Relaxed crystal structures

Zr2Ge (I4/mcm), relaxed in BEEF-vdW:
{"group": "I4/mcm", "cell": {"a": 6.682, "c": 5.426}, "sites": [["Zr", "8h", 0.1563, 0.6563, 0], ["Ge", "4a", 0, 0, 0.25]]}
